Relaxed structures from a DFT study of the Al vacancy at the threading edge (a-type) dislocation in AlN (P63mc)

They can include metastable forms and reference structures, such as a clean host or a free molecule. Learned potentials proposed many of the starting structures, and made any amorphous part.

The defect in the dipole's cell (Al339N340, net moment 1 μB), relaxed in r2SCAN:
679
Lattice="26.4386 0 -0.0002 1.6211 26.9622 -0.0001 0 0 9.9566" pbc="T T T"
Al 1.505 16.632 0.005
N 9.006 9.063 1.822
N 22.293 16.313 1.82
N 25.1 16.381 1.845
N 21.141 19.208 1.772
N 26.218 19.271 1.817
N 18.878 0.228 1.899
N 22.147 0.172 1.898
N 25.426 0.223 1.9
N 2.313 0.374 1.899
N 15.573 0.386 1.898
N 5.649 0.553 1.899
N 8.956 0.646 1.9
N 12.254 0.569 1.899
N 20.54 2.841 1.895
N 23.776 2.83 1.895
N 0.601 2.904 1.897
N 17.29 2.934 1.897
N 3.915 3.061 1.899
N 13.994 3.101 1.899
N 7.28 3.276 1.901
N 10.638 3.303 1.902
N 18.989 5.546 1.893
N 22.172 5.487 1.891
N 25.361 5.507 1.893
N 2.142 5.614 1.897
N 15.782 5.677 1.898
N 5.43 5.824 1.905
N 12.499 5.891 1.906
N 8.992 6.247 1.93
N 20.664 8.208 1.883
N 23.728 8.175 1.883
N 26.786 8.249 1.884
N 17.628 8.332 1.883
N 3.351 8.428 1.881
N 14.647 8.517 1.88
N 6.236 8.715 1.859
N 11.786 8.791 1.855
N 22.215 10.888 1.875
N 25.2 10.912 1.876
N 19.246 11.01 1.875
N 1.711 11.086 1.877
N 16.309 11.204 1.878
N 4.615 11.345 1.874
N 13.405 11.426 1.871
N 7.506 11.614 1.859
N 10.502 11.642 1.857
N 23.704 13.576 1.871
N 20.779 13.674 1.862
N 26.616 13.738 1.87
N 17.869 13.894 1.875
N 3.079 14.001 1.88
N 14.948 14.096 1.875
N 6.005 14.227 1.873
N 9.004 14.318 1.87
N 12.008 14.271 1.871
N 19.434 16.57 1.875
N 1.526 16.653 1.889
N 16.508 16.771 1.875
N 4.47 16.864 1.879
N 13.539 16.923 1.876
N 7.48 16.979 1.877
N 10.519 16.997 1.876
N 18.2 19.424 1.86
N 2.791 19.483 1.867
N 5.868 19.608 1.88
N 12.086 19.65 1.881
N 15.17 19.562 1.876
N 8.977 19.667 1.882
N 23.788 21.738 1.88
N 20.327 21.91 1.914
N 27.21 21.964 1.91
N 16.996 22.13 1.892
N 4.094 22.164 1.894
N 7.34 22.279 1.891
N 10.554 22.312 1.89
N 13.763 22.26 1.89
N 22.113 24.476 1.905
N 25.416 24.487 1.906
N 18.781 24.638 1.9
N 2.326 24.657 1.9
N 5.653 24.832 1.896
N 15.469 24.825 1.895
N 8.937 24.938 1.895
N 12.197 24.936 1.895
Al 19.591 18.377 2.439
Al 18.899 2.035 2.474
Al 22.154 1.978 2.474
Al 25.418 2.027 2.475
Al 2.284 2.171 2.476
Al 15.612 2.188 2.475
Al 5.626 2.358 2.476
Al 12.287 2.379 2.475
Al 8.962 2.464 2.475
Al 20.567 4.639 2.477
Al 23.769 4.626 2.477
Al 0.552 4.699 2.478
Al 17.358 4.733 2.477
Al 3.822 4.852 2.481
Al 14.101 4.896 2.479
Al 7.167 5.064 2.505
Al 10.737 5.104 2.495
Al 19.105 7.343 2.48
Al 22.187 7.281 2.479
Al 25.281 7.301 2.481
Al 1.916 7.406 2.483
Al 16.062 7.473 2.481
Al 4.922 7.594 2.485
Al 13.085 7.659 2.483
Al 7.768 7.906 2.487
Al 10.281 7.958 2.494
Al 20.696 9.998 2.478
Al 23.715 9.962 2.479
Al 26.727 10.039 2.481
Al 17.716 10.131 2.477
Al 3.248 10.226 2.479
Al 14.778 10.32 2.476
Al 6.151 10.498 2.474
Al 11.881 10.565 2.473
Al 9.012 10.764 2.472
Al 22.214 12.663 2.477
Al 25.205 12.687 2.481
Al 19.261 12.8 2.472
Al 1.706 12.878 2.477
Al 16.343 13.006 2.474
Al 4.612 13.137 2.477
Al 13.425 13.215 2.474
Al 7.527 13.368 2.477
Al 10.496 13.394 2.476
Al 23.713 15.332 2.473
Al 20.788 15.444 2.467
Al 26.618 15.512 2.479
Al 17.903 15.694 2.473
Al 3.067 15.795 2.483
Al 14.977 15.892 2.473
Al 6.006 16.005 2.478
Al 12.011 16.047 2.475
Al 9.004 16.091 2.476
Al 22.299 18.024 2.484
Al 1.378 18.454 2.455
Al 16.639 18.569 2.464
Al 4.37 18.652 2.47
Al 13.604 18.711 2.469
Al 7.439 18.762 2.472
Al 10.528 18.78 2.472
Al 22.015 20.807 2.501
Al 25.585 20.966 2.482
Al 18.585 21.192 2.456
Al 2.502 21.252 2.467
Al 15.34 21.347 2.465
Al 5.75 21.391 2.47
Al 12.144 21.437 2.47
Al 8.956 21.453 2.471
Al 23.761 23.587 2.456
Al 20.411 23.71 2.465
Al 27.128 23.761 2.468
Al 17.082 23.921 2.468
Al 4.028 23.952 2.471
Al 7.316 24.071 2.472
Al 10.566 24.106 2.472
Al 13.809 24.054 2.47
Al 22.125 26.298 2.472
Al 25.41 26.307 2.472
Al 18.817 26.442 2.472
Al 2.298 26.456 2.473
Al 5.633 26.63 2.473
Al 15.501 26.626 2.472
Al 8.939 26.74 2.473
Al 12.212 26.741 2.472
Al 25.064 18.088 2.569
N 23.636 19.266 2.779
N 7.735 7.824 4.343
N 10.31 7.858 4.344
N 9.016 10.734 4.33
N 23.723 15.29 4.345
N 20.762 15.392 4.344
N 22.229 17.911 4.326
N 19.56 18.354 4.34
N 22.155 2 4.385
N 18.897 2.058 4.385
N 25.421 2.053 4.385
N 2.288 2.203 4.387
N 15.609 2.215 4.387
N 5.633 2.388 4.391
N 12.282 2.405 4.391
N 8.963 2.488 4.392
N 23.769 4.642 4.38
N 0.55 4.717 4.382
N 17.362 4.746 4.382
N 20.569 4.652 4.38
N 3.82 4.875 4.387
N 14.106 4.914 4.387
N 7.193 5.104 4.393
N 10.729 5.131 4.395
N 19.111 7.338 4.372
N 22.188 7.281 4.372
N 25.278 7.301 4.372
N 1.905 7.399 4.371
N 16.078 7.46 4.37
N 4.895 7.57 4.364
N 13.119 7.629 4.364
N 20.692 9.985 4.366
N 23.716 9.953 4.367
N 26.734 10.024 4.368
N 17.71 10.11 4.366
N 3.26 10.201 4.367
N 14.774 10.296 4.366
N 6.158 10.47 4.357
N 11.879 10.534 4.354
N 22.21 12.642 4.359
N 25.219 12.662 4.363
N 1.736 12.839 4.365
N 19.243 12.769 4.359
N 16.33 12.982 4.365
N 4.632 13.113 4.365
N 13.413 13.192 4.362
N 7.539 13.348 4.354
N 10.492 13.374 4.353
N 26.671 15.441 4.357
N 17.891 15.669 4.361
N 3.09 15.772 4.37
N 14.966 15.871 4.365
N 6.021 15.99 4.365
N 12.005 16.034 4.363
N 9.008 16.08 4.363
N 25.22 17.942 4.395
N 1.449 18.439 4.351
N 4.399 18.646 4.37
N 16.623 18.555 4.366
N 13.598 18.705 4.37
N 7.448 18.761 4.371
N 10.528 18.779 4.371
N 25.618 20.978 4.433
N 18.57 21.198 4.389
N 2.51 21.265 4.393
N 5.752 21.407 4.383
N 12.144 21.448 4.379
N 15.338 21.356 4.381
N 8.957 21.466 4.379
N 23.765 23.611 4.385
N 20.401 23.764 4.386
N 27.134 23.8 4.387
N 17.077 23.949 4.384
N 4.033 23.984 4.386
N 7.32 24.096 4.384
N 10.566 24.126 4.383
N 13.806 24.075 4.383
N 22.124 26.326 4.389
N 25.415 26.336 4.389
N 2.304 26.492 4.387
N 18.811 26.476 4.387
N 5.639 26.663 4.388
N 15.496 26.655 4.387
N 8.942 26.767 4.387
N 12.21 26.765 4.387
N 21.896 20.919 4.451
Al 23.711 18.893 4.75
Al 5.423 5.832 4.942
Al 12.516 5.896 4.938
Al 9.002 6.302 4.863
Al 9.01 9.003 4.942
Al 19.424 16.552 4.947
Al 22.147 0.197 4.963
Al 18.873 0.254 4.961
Al 25.431 0.254 4.962
Al 2.318 0.407 4.963
Al 15.569 0.414 4.961
Al 5.654 0.581 4.961
Al 12.252 0.592 4.96
Al 8.957 0.667 4.96
Al 0.603 2.929 4.962
Al 20.539 2.859 4.962
Al 23.777 2.85 4.963
Al 17.29 2.954 4.961
Al 3.916 3.088 4.96
Al 13.994 3.123 4.958
Al 7.283 3.306 4.953
Al 10.639 3.325 4.953
Al 22.172 5.495 4.962
Al 25.357 5.518 4.962
Al 2.134 5.625 4.958
Al 18.994 5.553 4.96
Al 15.794 5.683 4.955
Al 20.663 8.201 4.965
Al 23.727 8.171 4.966
Al 26.785 8.24 4.967
Al 17.63 8.319 4.964
Al 3.349 8.41 4.966
Al 14.655 8.497 4.964
Al 6.242 8.681 4.956
Al 11.782 8.751 4.955
Al 22.211 10.871 4.967
Al 25.208 10.892 4.97
Al 19.234 10.986 4.965
Al 1.73 11.057 4.969
Al 16.3 11.181 4.963
Al 4.631 11.32 4.964
Al 13.395 11.401 4.963
Al 7.522 11.584 4.961
Al 10.495 11.612 4.961
Al 23.709 13.539 4.966
Al 20.757 13.634 4.966
Al 26.653 13.684 4.974
Al 17.853 13.869 4.96
Al 3.102 13.974 4.966
Al 14.934 14.074 4.963
Al 6.024 14.207 4.966
Al 9.008 14.303 4.964
Al 11.998 14.252 4.964
Al 22.27 16.213 4.983
Al 25.158 16.246 5.006
Al 1.547 16.633 4.957
Al 16.498 16.754 4.963
Al 4.489 16.851 4.969
Al 13.532 16.911 4.965
Al 7.488 16.972 4.967
Al 10.518 16.99 4.966
Al 21.101 19.194 5.012
Al 26.336 19.24 5.027
Al 18.188 19.413 4.97
Al 2.832 19.48 4.979
Al 5.883 19.613 4.97
Al 15.165 19.56 4.967
Al 8.982 19.672 4.967
Al 12.086 19.652 4.966
Al 23.777 21.812 5.025
Al 20.291 21.968 4.967
Al 27.234 22.01 4.974
Al 4.101 22.193 4.969
Al 16.993 22.152 4.964
Al 7.343 22.299 4.965
Al 10.556 22.328 4.964
Al 13.763 22.276 4.963
Al 22.102 24.508 4.961
Al 25.424 24.522 4.963
Al 2.333 24.694 4.965
Al 18.774 24.672 4.962
Al 15.466 24.85 4.962
Al 5.658 24.862 4.964
Al 8.94 24.961 4.963
Al 12.197 24.957 4.962
N 23.681 19.069 6.554
N 6.237 8.714 6.838
N 11.786 8.791 6.834
N 9.006 9.063 6.8
N 13.405 11.426 6.849
N 7.506 11.613 6.838
N 10.502 11.641 6.836
N 23.704 13.568 6.837
N 20.773 13.669 6.849
N 9.005 14.318 6.848
N 12.007 14.27 6.849
N 22.279 16.292 6.84
N 19.423 16.565 6.838
N 18.874 0.234 6.876
N 22.147 0.177 6.877
N 25.429 0.23 6.877
N 2.315 0.377 6.877
N 15.571 0.389 6.876
N 5.65 0.553 6.878
N 8.956 0.646 6.879
N 12.254 0.569 6.878
N 20.539 2.843 6.873
N 23.777 2.832 6.873
N 0.602 2.905 6.875
N 17.289 2.936 6.875
N 3.915 3.062 6.877
N 13.993 3.102 6.877
N 7.28 3.276 6.879
N 10.638 3.303 6.88
N 18.989 5.546 6.871
N 22.172 5.487 6.869
N 25.361 5.508 6.871
N 2.143 5.614 6.876
N 15.782 5.678 6.876
N 5.431 5.824 6.883
N 12.498 5.892 6.885
N 8.992 6.247 6.909
N 20.664 8.207 6.861
N 23.728 8.175 6.862
N 26.787 8.248 6.862
N 17.627 8.331 6.862
N 3.352 8.427 6.86
N 14.647 8.517 6.858
N 22.214 10.886 6.852
N 25.201 10.909 6.854
N 19.244 11.007 6.855
N 1.714 11.082 6.858
N 16.309 11.202 6.856
N 4.616 11.343 6.853
N 26.626 13.726 6.858
N 17.866 13.89 6.853
N 3.083 13.996 6.857
N 14.946 14.095 6.853
N 6.008 14.226 6.851
N 25.124 16.33 6.862
N 1.54 16.649 6.852
N 16.502 16.77 6.854
N 4.479 16.864 6.857
N 13.537 16.923 6.855
N 7.483 16.979 6.856
N 10.519 16.997 6.855
N 21.066 19.229 6.882
N 26.342 19.292 6.899
N 18.183 19.415 6.864
N 2.821 19.475 6.875
N 5.878 19.609 6.866
N 12.085 19.65 6.862
N 15.163 19.562 6.862
N 8.98 19.667 6.863
N 23.779 21.83 6.909
N 20.298 21.946 6.871
N 27.228 21.991 6.876
N 16.993 22.132 6.871
N 4.097 22.166 6.874
N 7.341 22.28 6.87
N 10.555 22.313 6.869
N 13.762 22.261 6.869
N 22.105 24.496 6.881
N 25.424 24.508 6.881
N 18.776 24.647 6.877
N 2.33 24.665 6.878
N 5.654 24.834 6.875
N 15.468 24.826 6.874
N 8.938 24.938 6.874
N 12.197 24.937 6.874
Al 22.412 18.08 7.339
Al 24.992 18.132 7.338
Al 20.778 15.446 7.448
Al 17.901 15.692 7.446
Al 21.945 20.915 7.381
Al 25.596 21 7.412
Al 2.5 21.25 7.446
Al 18.581 21.189 7.438
Al 15.339 21.347 7.446
Al 12.144 21.437 7.45
Al 17.081 23.922 7.449
Al 13.809 24.054 7.45
Al 18.897 2.038 7.453
Al 22.154 1.982 7.454
Al 25.419 2.031 7.454
Al 2.285 2.173 7.455
Al 15.611 2.19 7.453
Al 5.626 2.358 7.455
Al 12.287 2.379 7.453
Al 8.963 2.464 7.454
Al 20.567 4.64 7.455
Al 23.769 4.628 7.456
Al 0.553 4.7 7.457
Al 17.357 4.734 7.455
Al 3.822 4.852 7.459
Al 14.1 4.896 7.457
Al 7.168 5.064 7.483
Al 10.737 5.104 7.473
Al 19.105 7.343 7.458
Al 22.187 7.281 7.458
Al 25.282 7.301 7.459
Al 1.916 7.406 7.462
Al 16.061 7.473 7.46
Al 4.923 7.594 7.464
Al 13.084 7.658 7.461
Al 7.769 7.905 7.466
Al 10.281 7.958 7.472
Al 20.696 9.997 7.457
Al 23.715 9.961 7.458
Al 26.727 10.038 7.46
Al 17.715 10.13 7.457
Al 3.25 10.224 7.458
Al 14.777 10.319 7.454
Al 6.152 10.497 7.452
Al 11.881 10.565 7.452
Al 9.012 10.764 7.45
Al 22.216 12.661 7.454
Al 25.204 12.684 7.457
Al 19.258 12.797 7.454
Al 1.712 12.872 7.459
Al 16.341 13.005 7.451
Al 4.615 13.135 7.454
Al 13.424 13.214 7.452
Al 7.528 13.367 7.455
Al 10.496 13.393 7.454
Al 23.712 15.317 7.461
Al 26.636 15.507 7.465
Al 3.072 15.793 7.453
Al 14.975 15.89 7.451
Al 6.01 16.003 7.456
Al 12.011 16.047 7.454
Al 9.006 16.09 7.455
Al 19.578 18.349 7.464
Al 1.405 18.43 7.482
Al 4.384 18.647 7.46
Al 16.631 18.565 7.453
Al 13.601 18.709 7.452
Al 7.444 18.761 7.455
Al 10.529 18.78 7.453
Al 5.751 21.392 7.451
Al 8.956 21.454 7.451
Al 23.763 23.635 7.461
Al 20.402 23.733 7.451
Al 27.132 23.775 7.453
Al 4.028 23.954 7.452
Al 7.317 24.071 7.452
Al 10.566 24.106 7.451
Al 22.12 26.31 7.451
Al 25.415 26.319 7.452
Al 18.814 26.448 7.452
Al 2.3 26.461 7.453
Al 5.634 26.63 7.452
Al 15.501 26.627 7.451
Al 8.939 26.741 7.452
Al 12.212 26.741 7.451
N 19.111 7.339 9.35
N 1.904 7.401 9.349
N 16.079 7.462 9.349
N 4.893 7.573 9.343
N 13.119 7.63 9.342
N 7.734 7.826 9.322
N 10.31 7.858 9.322
N 20.692 9.986 9.344
N 23.716 9.953 9.345
N 26.734 10.026 9.346
N 17.714 10.117 9.345
N 3.254 10.21 9.347
N 14.776 10.299 9.345
N 6.156 10.473 9.336
N 11.879 10.535 9.333
N 9.015 10.735 9.309
N 22.211 12.639 9.336
N 25.215 12.661 9.34
N 19.258 12.788 9.34
N 1.716 12.865 9.347
N 16.338 12.987 9.344
N 4.623 13.119 9.344
N 13.417 13.195 9.341
N 7.535 13.35 9.333
N 10.492 13.375 9.332
N 23.719 15.248 9.325
N 20.817 15.445 9.327
N 26.604 15.51 9.346
N 17.927 15.681 9.341
N 3.052 15.785 9.348
N 14.983 15.875 9.345
N 6.004 15.994 9.345
N 12.01 16.036 9.343
N 9.003 16.082 9.342
N 22.884 18.018 9.25
N 24.534 18.053 9.253
N 19.799 18.331 9.343
N 21.954 20.982 9.335
N 25.565 21.033 9.349
N 22.155 2.001 9.364
N 18.896 2.058 9.364
N 25.421 2.053 9.364
N 2.288 2.201 9.366
N 15.609 2.214 9.365
N 5.632 2.387 9.37
N 12.283 2.404 9.37
N 8.963 2.487 9.37
N 23.769 4.642 9.359
N 0.551 4.717 9.361
N 17.361 4.747 9.361
N 20.568 4.652 9.359
N 3.82 4.875 9.365
N 14.107 4.914 9.366
N 7.193 5.104 9.372
N 10.729 5.131 9.373
N 22.187 7.282 9.351
N 25.278 7.302 9.351
N 1.195 18.416 9.37
N 4.316 18.641 9.358
N 16.706 18.552 9.352
N 13.623 18.704 9.352
N 7.424 18.761 9.353
N 10.529 18.779 9.351
N 18.603 21.192 9.362
N 2.476 21.256 9.365
N 5.739 21.401 9.361
N 12.147 21.445 9.357
N 15.351 21.352 9.359
N 8.953 21.464 9.358
N 23.762 23.63 9.384
N 20.405 23.757 9.372
N 27.129 23.794 9.373
N 17.082 23.94 9.364
N 4.027 23.975 9.366
N 7.317 24.091 9.363
N 10.566 24.123 9.361
N 13.809 24.071 9.362
N 22.122 26.329 9.369
N 25.416 26.337 9.37
N 2.303 26.489 9.367
N 18.811 26.473 9.367
N 5.638 26.659 9.366
N 15.497 26.652 9.366
N 8.941 26.764 9.366
N 12.21 26.763 9.365
Al 9.001 6.303 9.842
Al 22.147 0.196 9.941
Al 18.873 0.254 9.941
Al 25.431 0.252 9.941
Al 2.317 0.405 9.941
Al 15.57 0.411 9.94
Al 5.652 0.579 9.939
Al 12.253 0.59 9.938
Al 8.957 0.666 9.938
Al 23.777 2.85 9.941
Al 0.603 2.929 9.94
Al 20.539 2.859 9.941
Al 17.29 2.954 9.939
Al 3.916 3.088 9.938
Al 13.994 3.122 9.937
Al 7.282 3.305 9.931
Al 10.639 3.325 9.931
Al 22.172 5.495 9.941
Al 25.358 5.518 9.94
Al 2.135 5.626 9.937
Al 18.994 5.554 9.939
Al 15.795 5.684 9.934
Al 5.422 5.833 9.92
Al 12.516 5.896 9.916
Al 20.663 8.202 9.943
Al 23.727 8.171 9.944
Al 26.785 8.242 9.945
Al 17.632 8.322 9.942
Al 3.347 8.415 9.945
Al 14.655 8.499 9.942
Al 6.241 8.683 9.935
Al 11.782 8.751 9.934
Al 9.01 9.004 9.92
Al 22.21 10.87 9.945
Al 25.208 10.892 9.948
Al 19.24 10.997 9.942
Al 1.722 11.071 9.946
Al 16.302 11.184 9.942
Al 4.629 11.324 9.943
Al 13.396 11.402 9.941
Al 7.521 11.585 9.94
Al 10.494 11.613 9.94
Al 20.78 13.661 9.938
Al 26.624 13.718 9.946
Al 17.862 13.876 9.94
Al 3.093 13.982 9.946
Al 14.939 14.075 9.942
Al 6.02 14.208 9.945
Al 9.007 14.304 9.942
Al 11.999 14.252 9.943
Al 22.345 16.282 9.915
Al 25.061 16.326 9.932
Al 19.468 16.554 9.946
Al 16.523 16.753 9.943
Al 13.542 16.91 9.945
Al 7.478 16.971 9.946
Al 10.518 16.99 9.945
Al 21.469 19.224 9.892
Al 25.948 19.266 9.917
Al 18.323 19.398 9.934
Al 2.698 19.464 9.943
Al 5.84 19.607 9.946
Al 12.096 19.649 9.943
Al 15.209 19.554 9.942
Al 8.972 19.669 9.944
Al 23.757 21.762 9.901
Al 27.196 21.987 9.946
Al 17.011 22.136 9.94
Al 4.081 22.176 9.943
Al 7.336 22.292 9.943
Al 10.556 22.324 9.942
Al 13.77 22.27 9.941
Al 22.105 24.507 9.942
Al 25.418 24.518 9.944
Al 2.327 24.687 9.944
Al 18.779 24.664 9.943
Al 15.47 24.844 9.94
Al 5.653 24.856 9.942
Al 8.939 24.957 9.941
Al 12.198 24.954 9.94
Al 23.707 13.526 9.954
Al 4.464 16.849 9.95
Al 20.33 21.943 9.953
